Relaxed structures from a DFT study of Si2Cl6 adsorbed on bare C54-TiSi2(001)

They can include metastable forms and reference structures, such as a clean host or a free molecule. Learned potentials proposed many of the starting structures, and made any amorphous part.

A slab (6 Cl, 66 Si and 32 Ti atoms), relaxed in optB88-vdW with the first 48 atoms held:
104
Lattice="12.6778 0 0 -1.7814 12.6219 0 0 0 27.2808" pbc="T T F"
Si 5.014 0.257 5.052
Ti 2.265 0.789 5.052
Si 12.195 1.321 5.052
Si 9.545 1.835 5.052
Ti 6.797 2.366 5.052
Si 4.05 2.899 5.052
Si 1.398 3.412 5.052
Ti 11.329 3.945 5.052
Si 8.581 4.476 5.052
Si 5.93 4.99 5.052
Ti 3.183 5.522 5.052
Si 0.434 6.054 5.052
Si 10.462 6.568 5.052
Ti 7.714 7.1 5.052
Si 4.966 7.632 5.052
Si 2.316 8.146 5.052
Ti -0.433 8.677 5.052
Si 9.498 9.21 5.052
Si 6.847 9.723 5.052
Ti 4.099 10.256 5.052
Si 1.351 10.787 5.052
Si -1.299 11.3 5.052
Ti 8.631 11.833 5.052
Si 5.883 12.365 5.052
Ti 0 0 7.201
Si 9.93 0.532 7.201
Si 7.279 1.046 7.201
Ti 4.532 1.578 7.201
Si 1.783 2.11 7.201
Si 11.811 2.623 7.201
Ti 9.063 3.156 7.201
Si 6.315 3.688 7.201
Si 3.665 4.201 7.201
Ti 0.916 4.733 7.201
Si 10.847 5.265 7.201
Si 8.196 5.779 7.201
Ti 5.448 6.311 7.201
Si 2.701 6.843 7.201
Si 0.049 7.357 7.201
Ti 9.98 7.889 7.201
Si 7.231 8.421 7.201
Si 4.581 8.934 7.201
Ti 1.834 9.466 7.201
Si -0.914 9.999 7.201
Si 9.113 10.512 7.201
Ti 6.364 11.045 7.201
Si 3.617 11.576 7.201
Si 0.966 12.089 7.201
Si 3.607 0.518 9.315
Si 5.418 2.625 9.343
Si 1.829 5.808 9.313
Si 10.897 8.961 9.319
Ti 8.17 9.474 9.312
Si 5.467 9.953 9.326
Si 2.776 10.498 9.346
Si 9.965 11.57 9.327
Si 0.906 1.04 9.419
Ti 10.871 1.601 9.447
Si 8.196 2.074 9.412
Ti 2.721 3.149 9.436
Si 0.018 3.691 9.372
Si 9.92 4.26 9.355
Ti 7.251 4.723 9.39
Si 4.544 5.253 9.376
Ti -0.884 6.332 9.408
Si 9.05 6.891 9.407
Si 6.377 7.335 9.357
Ti 3.634 7.884 9.378
Si 0.894 8.449 9.351
Ti 0.026 11.057 9.369
Si 7.306 12.054 9.438
Ti 4.555 12.597 9.414
Si 5.714 1.411 11.429
Si 3.17 1.593 11.438
Si 7.486 3.217 11.444
Si 10.835 3.333 11.438
Si 2.35 4.73 11.421
Ti 1.422 7.146 11.45
Si 11.282 7.813 11.436
Si 5.086 11.091 11.443
Ti 2.3 11.821 11.445
Si 11.236 0.075 11.548
Si -0.14 5.016 11.488
Si 6.843 6.158 11.488
Si 4.242 6.519 11.483
Si 8.646 8.28 11.532
Ti 5.915 8.651 11.482
Si 3.113 9.308 11.51
Si 0.565 9.682 11.503
Ti 10.454 10.264 11.469
Si -0.535 12.367 11.521
Ti 4.942 3.917 11.642
Ti 9.541 5.565 11.615
Si 7.736 10.667 11.551
Ti 8.52 0.732 11.689
Ti 0.518 2.373 11.725
Si 9.092 3.12 13.099
Si 10.902 1.546 13.286
Cl 7.496 0.103 13.741
Cl 10.432 6.169 13.723
Cl 1.317 2.631 13.869
Cl 4.838 3.892 13.893
Cl 8.494 3.527 15.036
Cl 11.077 0.946 15.273

A slab (64 Si and 32 Ti atoms), relaxed in vdW-DF2 with the first 48 atoms held:
96
Lattice="12.8861 0 0 -1.8106 12.8293 0 0 0 27.729" pbc="T T F"
Si 5.096 0.261 5.135
Ti 2.303 0.802 5.135
Si 12.396 1.342 5.135
Si 9.702 1.865 5.135
Ti 6.909 2.405 5.135
Si 4.116 2.946 5.135
Si 1.421 3.468 5.135
Ti 11.515 4.009 5.135
Si 8.722 4.55 5.135
Si 6.028 5.072 5.135
Ti 3.235 5.613 5.135
Si 0.442 6.154 5.135
Si 10.634 6.676 5.135
Ti 7.841 7.217 5.135
Si 5.048 7.757 5.135
Si 2.354 8.28 5.135
Ti -0.44 8.82 5.135
Si 9.654 9.361 5.135
Si 6.959 9.883 5.135
Ti 4.166 10.424 5.135
Si 1.373 10.964 5.135
Si -1.321 11.486 5.135
Ti 8.773 12.027 5.135
Si 5.979 12.568 5.135
Ti 0 0 7.319
Si 10.093 0.541 7.319
Si 7.399 1.063 7.319
Ti 4.606 1.604 7.319
Si 1.813 2.144 7.319
Si 12.005 2.666 7.319
Ti 9.212 3.207 7.319
Si 6.419 3.749 7.319
Si 3.725 4.27 7.319
Ti 0.931 4.811 7.319
Si 11.025 5.352 7.319
Si 8.331 5.873 7.319
Ti 5.538 6.415 7.319
Si 2.745 6.956 7.319
Si 0.05 7.478 7.319
Ti 10.144 8.019 7.319
Si 7.35 8.559 7.319
Si 4.656 9.081 7.319
Ti 1.864 9.622 7.319
Si -0.929 10.163 7.319
Si 9.262 10.685 7.319
Ti 6.469 11.226 7.319
Si 3.677 11.766 7.319
Si 0.982 12.288 7.319
Si 4.589 5.342 9.381
Ti 11.016 1.612 9.527
Si 8.148 2.198 9.542
Ti 2.76 3.158 9.544
Si -0.027 3.803 9.468
Si 10.033 4.282 9.522
Ti 7.341 4.86 9.502
Si 1.899 5.78 9.502
Ti -0.909 6.432 9.493
Si 6.484 7.467 9.505
Ti 3.717 8.006 9.53
Si 1.044 8.508 9.481
Si 11.004 9.066 9.518
Si 5.503 10.248 9.506
Si 2.822 10.622 9.548
Si 10.149 11.787 9.486
Si 7.341 12.327 9.499
Ti 6.378 0.06 9.557
Si 3.598 0.584 9.574
Si 1.034 0.986 9.568
Si 5.593 2.69 9.615
Si 9.237 6.955 9.578
Ti 8.303 9.622 9.56
Ti 0.04 11.193 9.639
Si -0.386 8.676 11.418
Ti 0.272 2.407 11.536
Si 11.452 0.068 11.627
Ti 8.848 0.937 11.635
Si 4.583 1.723 11.632
Si 10.596 3.113 11.642
Ti 4.708 4.343 11.624
Si -0.512 4.996 11.611
Ti 1.694 7.098 11.604
Ti 6.204 8.952 11.577
Ti 10.539 10.441 11.642
Si 1.937 4.438 11.734
Ti 9.472 5.475 11.717
Si 6.84 6.375 11.706
Si 9.013 8.075 11.741
Si 7.724 11.208 11.666
Si 5.199 11.461 11.66
Ti 2.399 11.963 11.653
Si 3.391 9.427 11.839
Si 7.239 3.95 12.047
Si -0.806 12.811 11.964
Si 4.309 7.259 12.152
Si 0.204 10.822 12.526
Si 9.006 3.148 13.396
